Relaxed structures from a DFT study of MeOH adsorbed on fluorinated monoclinic HfO2(-111), with 18.3 F per nm²

They can include metastable forms and reference structures, such as a clean host or a free molecule. Learned potentials proposed many of the starting structures, and made any amorphous part.

A slab (CF48H4Hf36O49), relaxed in r2SCAN+rVV10 with the first 48 atoms held:
138
Lattice="11.8704 0 0 -4.9449 11.0328 0 0 0 28" pbc="T T F"
F 9.338 1.95 5.002
F 3.736 5.632 5
F -1.868 9.308 5
F 6.496 1.331 5.55
F 0.893 5.012 5.549
F 7.156 8.689 5.55
F 2.478 2.905 5.79
F 8.741 6.584 5.793
F 3.136 10.257 5.793
F -0.059 2.375 5.91
F 6.208 6.051 5.912
F 0.603 9.726 5.913
F 7.902 3.656 6.112
F 2.297 7.333 6.113
F -3.308 11.009 6.113
F 10.588 0.273 6.436
F 4.982 3.952 6.436
F -0.624 7.63 6.437
O 4.238 0.622 6.831
Hf 9.644 2.478 6.787
O -1.368 4.301 6.831
Hf 4.039 6.155 6.787
O 4.898 7.978 6.832
Hf -1.566 9.832 6.787
Hf 6.326 0.195 7.047
Hf 0.721 3.875 7.045
Hf 6.986 7.552 7.046
Hf 3.796 2.488 7.232
Hf -1.809 6.166 7.234
Hf 4.457 9.844 7.234
F 8.348 0.873 7.5
F 2.743 4.551 7.499
F -2.862 8.229 7.502
Hf 0.484 0.349 7.714
Hf 6.749 4.027 7.713
Hf 1.143 7.705 7.713
F 1.806 2.053 7.871
O 5.873 2.157 7.941
F 8.072 5.729 7.873
O 0.267 5.835 7.941
F 2.467 9.407 7.875
O 6.533 9.512 7.942
O -0.677 2.062 8.205
O 5.588 5.74 8.205
O -0.017 9.419 8.206
O 8.494 3.226 8.455
O 2.889 6.904 8.455
O -2.716 10.583 8.455
O 3.812 2.907 9.174
O -1.791 6.597 9.164
O 4.471 10.267 9.19
O 6.616 0.21 9.514
O 0.999 3.879 9.48
O 7.256 7.566 9.488
O 0.208 0.252 9.822
O 6.482 3.922 9.817
O 0.873 7.61 9.817
Hf 5.489 1.979 10.11
Hf -0.096 5.649 10.085
Hf 6.152 9.34 10.132
O -1.401 4.101 10.248
O 4.206 0.422 10.264
Hf -0.288 2.315 10.294
Hf 5.972 5.99 10.281
O 4.87 7.772 10.284
Hf 0.38 9.68 10.309
O 9.629 1.685 10.54
Hf 8.54 3.476 10.487
O 4.023 5.361 10.509
Hf 2.92 7.142 10.507
O -1.565 9.042 10.549
Hf -2.678 10.824 10.514
Hf 2.759 3.804 10.728
Hf -2.859 7.489 10.703
Hf 8.379 0.102 10.758
O 1.766 1.848 10.978
O 8.027 5.53 10.974
O 2.429 9.198 11.003
O 1.631 5.575 11.334
O -3.954 9.264 11.339
O 7.249 1.902 11.372
O -1.182 6.522 11.624
O 4.455 2.877 11.66
O 5.084 10.196 11.712
O -0.247 2.616 12.33
O 5.986 6.18 12.338
O 0.443 10 12.356
O 2.623 0.043 12.618
O 8.861 3.706 12.592
O 3.269 7.339 12.584
O -3.233 7.289 12.834
O 2.357 3.63 12.859
F 0.787 7.444 12.908
O 3.036 10.956 12.938
F 0.157 0.078 12.957
Hf 1.476 1.775 13.061
Hf 7.743 5.444 13.068
Hf 2.152 9.095 13.092
F 6.413 3.708 13.156
F -0.119 4.92 13.313
F 6.231 8.527 13.323
F 5.502 1.338 13.453
Hf 7.633 1.942 13.553
Hf -1.183 6.968 13.562
Hf 4.375 3.313 13.67
Hf 1.909 5.631 13.712
Hf -3.621 9.261 13.734
Hf 5.163 10.645 13.74
O 9.659 1.52 13.785
O -1.525 8.858 13.865
Hf -1.397 3.346 14.046
O 3.957 5.215 13.954
Hf 4.864 6.987 14.001
Hf -0.725 10.705 14.058
F 3.986 9.032 14.256
F 3.18 1.797 14.38
F -2.355 5.47 14.353
F 0.308 2.114 14.678
F 6.638 5.889 14.681
F 1.047 9.547 14.707
F 8.371 3.35 14.889
F 2.593 7.163 14.866
F 0.116 6.577 15.015
F 6.668 10.102 15.004
F -2.781 10.673 14.954
F 7.239 1.078 15.247
F 1.735 4.482 15.216
F 8.225 8.056 15.219
F 5.298 3.15 15.336
F 5.087 7.413 15.837
O 4.47 10.991 15.846
F 4.536 0.148 15.857
H 8.571 0.458 15.879
F -1.089 3.796 15.851
H 3.74 9.377 16.96
H 5.499 9.631 16.995
C 4.534 10.121 17.008
H 4.432 10.744 17.894

A slab (CF48H4Hf36O49), relaxed in r2SCAN+rVV10 with the first 48 atoms held:
138
Lattice="11.8704 0 0 -4.9449 11.0328 0 0 0 28" pbc="T T F"
F 9.338 1.95 5.002
F 3.736 5.632 5
F -1.868 9.308 5
F 6.496 1.331 5.55
F 0.893 5.012 5.549
F 7.156 8.689 5.55
F 2.478 2.905 5.79
F 8.741 6.584 5.793
F 3.136 10.257 5.793
F -0.059 2.375 5.91
F 6.208 6.051 5.912
F 0.603 9.726 5.913
F 7.902 3.656 6.112
F 2.297 7.333 6.113
F -3.308 11.009 6.113
F 10.588 0.273 6.436
F 4.982 3.952 6.436
F -0.624 7.63 6.437
O 4.238 0.622 6.831
Hf 9.644 2.478 6.787
O -1.368 4.301 6.831
Hf 4.039 6.155 6.787
O 4.898 7.978 6.832
Hf -1.566 9.832 6.787
Hf 6.326 0.195 7.047
Hf 0.721 3.875 7.045
Hf 6.986 7.552 7.046
Hf 3.796 2.488 7.232
Hf -1.809 6.166 7.234
Hf 4.457 9.844 7.234
F 8.348 0.873 7.5
F 2.743 4.551 7.499
F -2.862 8.229 7.502
Hf 0.484 0.349 7.714
Hf 6.749 4.027 7.713
Hf 1.143 7.705 7.713
F 1.806 2.053 7.871
O 5.873 2.157 7.941
F 8.072 5.729 7.873
O 0.267 5.835 7.941
F 2.467 9.407 7.875
O 6.533 9.512 7.942
O -0.677 2.062 8.205
O 5.588 5.74 8.205
O -0.017 9.419 8.206
O 8.494 3.226 8.455
O 2.889 6.904 8.455
O -2.716 10.583 8.455
O 3.812 2.907 9.174
O -1.791 6.597 9.165
O 4.471 10.267 9.189
O 6.616 0.21 9.514
O 0.999 3.879 9.48
O 7.256 7.565 9.488
O 0.208 0.252 9.822
O 6.482 3.923 9.817
O 0.873 7.61 9.817
Hf 5.489 1.979 10.11
Hf -0.096 5.649 10.085
Hf 6.152 9.339 10.131
O -1.401 4.101 10.248
O 4.206 0.422 10.263
Hf -0.288 2.315 10.294
Hf 5.972 5.99 10.281
O 4.87 7.772 10.283
Hf 0.38 9.68 10.308
O 9.629 1.686 10.54
Hf 8.54 3.476 10.487
O 4.023 5.361 10.509
Hf 2.92 7.141 10.507
O -1.565 9.042 10.549
Hf -2.678 10.824 10.514
Hf 2.759 3.804 10.728
Hf -2.859 7.489 10.703
Hf 8.379 0.102 10.757
O 1.766 1.848 10.978
O 8.027 5.53 10.974
O 2.429 9.199 11.002
O 1.631 5.575 11.335
O -3.954 9.264 11.339
O 7.249 1.903 11.372
O -1.181 6.522 11.624
O 4.455 2.877 11.66
O 5.083 10.196 11.712
O -0.247 2.616 12.33
O 5.985 6.181 12.339
O 0.442 10 12.356
O 2.622 0.042 12.618
O 8.86 3.706 12.593
O 3.268 7.34 12.584
O -3.232 7.289 12.834
O 2.358 3.629 12.858
F 0.788 7.444 12.909
O 3.036 10.956 12.937
F 0.157 0.078 12.955
Hf 1.476 1.775 13.061
Hf 7.743 5.444 13.068
Hf 2.152 9.095 13.091
F 6.413 3.708 13.157
F -0.12 4.92 13.314
F 6.23 8.528 13.323
F 5.502 1.338 13.453
Hf 7.633 1.941 13.553
Hf -1.182 6.968 13.562
Hf 4.376 3.312 13.67
Hf 1.909 5.63 13.713
Hf -3.62 9.261 13.733
Hf 5.163 10.644 13.74
O 9.659 1.519 13.783
O -1.525 8.857 13.865
Hf -1.397 3.346 14.046
O 3.958 5.214 13.953
Hf 4.863 6.987 14.002
Hf -0.725 10.705 14.058
F 3.984 9.032 14.255
F 3.18 1.796 14.38
F -2.356 5.47 14.354
F 0.308 2.113 14.678
F 6.637 5.889 14.682
F 1.047 9.546 14.706
F 8.373 3.348 14.89
F 2.598 7.158 14.869
F 0.118 6.577 15.015
F 6.669 10.104 15.003
F -2.781 10.673 14.954
F 7.24 1.077 15.247
F 1.735 4.48 15.216
F 8.225 8.057 15.218
F 5.297 3.149 15.337
F 5.091 7.42 15.837
O 4.469 10.989 15.845
F 4.536 0.148 15.857
H 8.569 0.454 15.881
F -1.089 3.795 15.851
H 3.756 9.389 16.992
H 5.517 9.641 16.996
C 4.551 10.133 17.016
H 4.463 10.765 17.897
